Relaxed structures from a DFT study of a recoiling Ge atom in SiGe (F-43m); bonded to 4 Si, 144-atom cell at 0 K, 29° from pointing at a bonded neighbour, on a line that passes 1.2 Å from the Si atom 2.1 Å ahead

They can include metastable forms, forms that only their symmetry keeps from distorting, and reference structures, such as a clean host or a free molecule. Many lattices were held, and may come from another functional. Learned potentials proposed many of the starting structures, and made any amorphous part.

A supercell after a recoil (72 Ge and 72 Si atoms), relaxed in r2SCAN:
144
Lattice="11.1062 -8.3296 -8.3296 11.1062 -8.3296 8.3296 -11.1062 -8.3296 8.3296" pbc="T T T"
Si 8.3 -8.452 -5.618
Si 11.166 -11.144 -5.484
Ge 6.876 -9.819 -4.244
Ge 15.117 -12.431 -3.875
Ge 12.654 -9.973 -3.878
Si 11.071 -8.453 -2.875
Si 8.212 -11.14 -2.756
Si 5.495 -8.435 -2.849
Ge 12.621 -12.463 -1.782
Ge 4.125 -9.846 -1.464
Ge 6.894 -7.061 -1.453
Ge 4.144 -4.303 -1.473
Ge 6.878 -12.636 -1.44
Ge 9.703 -9.806 -1.433
Si 13.797 -13.95 -0.19
Si 11.142 -11.28 -0.189
Si 2.734 -14.034 -0.051
Si 8.297 -14.01 -0.071
Si 5.503 -11.23 -0.062
Si 2.752 -8.449 -0.056
Si 8.287 -8.446 -0.062
Si 2.835 -2.814 -0.119
Si 5.515 -5.673 -0.046
Ge 15.215 -12.627 1.244
Ge 12.474 -9.862 1.237
Ge 6.916 -15.397 1.32
Ge 12.47 -15.369 1.259
Ge 18.024 -15.402 1.313
Ge -1.416 -12.629 1.31
Ge 4.126 -12.632 1.317
Ge 9.723 -12.607 1.262
Ge 1.367 -9.865 1.304
Ge 6.906 -9.846 1.315
Ge -1.477 -7.129 1.262
Ge 1.467 -4.195 1.303
Ge 1.37 -15.437 1.367
Ge 4.122 -7.049 1.356
Ge -1.394 -1.529 1.362
Si 8.303 -16.797 2.699
Si 13.84 -16.769 2.677
Si -0.036 -14.016 2.706
Si 5.521 -14.012 2.703
Si 11.08 -14.007 2.673
Si 16.608 -13.999 2.665
Si -2.838 -11.243 2.661
Si 2.742 -11.248 2.714
Si 8.319 -11.238 2.677
Si 13.848 -11.237 2.657
Si -0.029 -8.499 2.71
Si 5.53 -8.457 2.713
Si 11.095 -8.478 2.663
Si -2.852 -5.681 2.709
Si 2.701 -16.854 2.814
Si 0.02 -5.612 2.784
Si 2.845 -5.593 2.845
Ge 6.909 -18.167 4.087
Ge 12.467 -18.17 4.081
Ge -1.431 -15.39 4.098
Ge 4.137 -15.401 4.085
Ge 9.698 -15.399 4.072
Ge 15.226 -15.381 4.071
Ge -4.213 -12.623 4.071
Ge 1.349 -12.631 4.1
Ge 6.932 -12.627 4.076
Ge 12.467 -12.617 4.067
Ge -1.458 -9.869 4.085
Ge 4.161 -9.875 4.087
Ge 9.701 -9.847 4.07
Ge -4.229 -7.095 4.094
Ge 6.926 -7.081 4.1
Ge 1.429 -7.152 4.189
Ge -1.514 -4.219 4.194
Si 8.289 -19.574 5.469
Si 13.845 -19.569 5.474
Si 5.518 -16.788 5.475
Si 11.074 -16.786 5.472
Si -2.831 -14.005 5.474
Si 2.743 -14.021 5.48
Si 8.318 -14.015 5.469
Si 13.843 -13.999 5.468
Si 5.553 -11.251 5.485
Si -5.595 -11.237 5.462
Si -0.054 -11.247 5.478
Si 11.09 -11.231 5.464
Si -2.847 -8.489 5.479
Si 8.321 -8.468 5.477
Si -5.603 -5.689 5.484
Si 5.53 -5.686 5.452
Si 2.835 -8.536 5.569
Si -0.043 -5.691 5.573
Ge 4.007 -18.3 6.56
Ge 9.693 -18.196 6.844
Ge 6.903 -15.388 6.838
Ge 6.908 -20.971 6.86
Ge 12.47 -20.968 6.869
Ge 1.342 -15.404 6.864
Ge 12.477 -15.405 6.864
Ge -1.446 -12.629 6.878
Ge 4.136 -12.629 6.859
Ge 9.692 -12.607 6.859
Ge -4.227 -9.867 6.884
Ge 1.338 -9.874 6.882
Ge 6.932 -9.848 6.875
Ge 12.458 -9.827 6.856
Ge -6.981 -7.083 6.882
Ge -1.466 -7.116 6.873
Ge 4.173 -7.051 6.895
Si 5.431 -19.558 8.128
Si 2.774 -16.862 8.133
Si 11.073 -19.576 8.247
Si 8.233 -16.85 8.188
Si 5.517 -14.024 8.248
Si 11.095 -13.994 8.245
Si 8.302 -22.34 8.252
Si -0.035 -14.013 8.253
Si 2.747 -11.25 8.261
Si -2.837 -11.247 8.279
Si 8.318 -11.235 8.277
Si -5.592 -8.462 8.284
Si -0.04 -8.469 8.259
Si 5.535 -8.467 8.267
Si 11.083 -8.461 8.282
Ge 6.841 -18.218 9.581
Ge -1.42 -15.395 9.647
Ge 4.111 -15.443 9.586
Ge 1.352 -12.633 9.646
Ge 6.89 -12.614 9.633
Ge -1.424 -9.861 9.644
Ge 4.128 -9.846 9.643
Ge -4.233 -12.614 9.702
Ge -6.956 -9.832 9.728
Si 5.503 -16.802 10.996
Si -2.808 -14.017 11.039
Si 2.748 -14.036 11.004
Si -0.03 -11.241 11.036
Si 5.507 -11.238 11.039
Si -5.648 -11.278 11.145
Ge 4.12 -18.189 12.399
Ge 1.356 -15.409 12.399
Ge -1.418 -12.63 12.425
Ge 4.121 -12.64 12.413
Si 2.749 -16.784 13.793
Si -0.026 -14.024 13.804
Ge -1.411 -15.408 15.207

A supercell after a recoil (72 Ge and 72 Si atoms), relaxed in r2SCAN:
144
Lattice="11.1062 -8.3296 -8.3296 11.1062 -8.3296 8.3296 -11.1062 -8.3296 8.3296" pbc="T T T"
Si 8.335 -8.453 -5.611
Ge 6.909 -9.822 -4.24
Ge 9.677 -12.516 -4.138
Ge 14.924 -12.467 -4.075
Ge 12.829 -9.968 -4.043
Si 11.197 -8.519 -2.884
Si 8.262 -11.14 -2.758
Si 5.519 -8.445 -2.843
Ge 12.824 -12.434 -1.583
Ge 4.14 -9.859 -1.47
Ge 6.931 -7.073 -1.462
Ge 4.166 -4.297 -1.485
Ge 6.912 -12.623 -1.436
Ge 9.774 -9.822 -1.439
Si 2.746 -14.001 -0.077
Si 8.335 -13.994 -0.067
Si 13.817 -14.018 -0.06
Si 11.194 -11.268 -0.135
Si 5.523 -11.227 -0.057
Si 2.747 -8.478 -0.093
Si 8.331 -8.453 -0.072
Si 5.535 -5.685 -0.074
Si 2.843 -2.808 -0.146
Ge 1.456 -4.213 1.233
Ge 1.358 -15.382 1.305
Ge 6.931 -15.385 1.311
Ge 12.463 -15.413 1.337
Ge 18.037 -15.402 1.33
Ge -1.436 -12.623 1.308
Ge 4.138 -12.625 1.318
Ge 9.748 -12.602 1.285
Ge 15.233 -12.644 1.314
Ge 1.368 -9.865 1.303
Ge 6.936 -9.845 1.312
Ge 12.463 -9.825 1.315
Ge -1.488 -7.126 1.255
Ge 4.147 -7.11 1.278
Ge -1.371 -1.519 1.345
Si 2.716 -16.774 2.704
Si 8.265 -16.807 2.716
Si 13.854 -16.792 2.718
Si -0.034 -14.007 2.697
Si 5.533 -14.008 2.705
Si 11.071 -14.017 2.707
Si 16.636 -14.009 2.706
Si -2.834 -11.235 2.677
Si 2.747 -11.244 2.715
Si 8.331 -11.235 2.688
Si 13.851 -11.232 2.694
Si -0.029 -8.492 2.705
Si 5.538 -8.46 2.703
Si 11.071 -8.45 2.706
Si -2.815 -5.661 2.727
Si 2.837 -5.686 2.697
Si 0.054 -5.638 2.763
Si 0.113 -2.804 2.798
Ge 6.84 -18.19 4.098
Ge 12.463 -18.181 4.096
Ge -1.356 -15.429 4.112
Ge 4.13 -15.395 4.075
Ge 9.67 -15.411 4.085
Ge 15.242 -15.39 4.093
Ge -4.177 -12.636 4.091
Ge 1.354 -12.628 4.101
Ge 6.933 -12.625 4.079
Ge 12.459 -12.616 4.087
Ge -1.443 -9.857 4.09
Ge 4.167 -9.873 4.088
Ge 9.675 -9.825 4.093
Ge -4.193 -7.075 4.11
Ge 6.863 -7.029 4.107
Ge 1.461 -7.154 4.173
Si 5.41 -5.61 5.437
Si 8.256 -19.57 5.472
Si 13.851 -19.566 5.48
Si 5.393 -16.866 5.498
Si 11.061 -16.793 5.473
Si -2.778 -14.028 5.476
Si 2.75 -14.015 5.486
Si 8.275 -14.043 5.479
Si 13.852 -13.997 5.473
Si -5.556 -11.227 5.465
Si -0.041 -11.24 5.484
Si 5.553 -11.248 5.49
Si 11.067 -11.227 5.47
Si -2.782 -8.441 5.49
Si 8.276 -8.434 5.478
Si -5.578 -5.669 5.486
Si 2.845 -8.535 5.579
Si 0.108 -5.589 5.582
Ge 3.832 -18.288 6.755
Ge 9.672 -18.196 6.849
Ge 6.834 -15.437 6.832
Ge 12.452 -9.822 6.847
Ge 6.84 -20.941 6.856
Ge 12.465 -20.949 6.866
Ge 1.36 -15.395 6.886
Ge 12.473 -15.412 6.851
Ge -1.435 -12.621 6.885
Ge 4.141 -12.623 6.872
Ge 9.668 -12.622 6.851
Ge 1.344 -9.868 6.895
Ge -4.184 -9.835 6.872
Ge 6.929 -9.842 6.882
Ge -6.968 -7.061 6.869
Ge -1.373 -7.044 6.866
Ge 4.165 -7.044 6.917
Si 8.265 -22.323 8.242
Si 5.391 -19.545 8.181
Si 8.206 -16.856 8.194
Si 11.078 -14.007 8.22
Si 11.062 -19.57 8.252
Si 2.762 -16.773 8.269
Si -0.033 -14.003 8.261
Si 5.525 -14.017 8.263
Si -2.836 -11.239 8.278
Si 2.753 -11.245 8.273
Si 8.329 -11.226 8.274
Si -0.033 -8.46 8.278
Si 5.544 -8.462 8.276
Si -5.563 -8.436 8.251
Si 11.075 -8.441 8.257
Ge 6.831 -18.211 9.615
Ge 6.918 -12.607 9.639
Ge -1.424 -15.378 9.659
Ge 4.133 -15.384 9.661
Ge -4.251 -12.607 9.685
Ge 1.355 -12.624 9.658
Ge -1.439 -9.854 9.654
Ge -6.942 -9.795 9.668
Ge 4.139 -9.843 9.653
Si 5.519 -16.782 11.032
Si -2.834 -13.999 11.041
Si 2.748 -14.003 11.046
Si -0.039 -11.236 11.04
Si 5.528 -11.232 11.042
Si -5.702 -11.277 11.105
Ge 4.135 -18.181 12.419
Ge 1.352 -15.39 12.423
Ge -1.437 -12.62 12.428
Ge 4.138 -12.618 12.428
Si 2.753 -16.774 13.799
Si -0.04 -14.007 13.812
Ge -1.437 -15.388 15.202
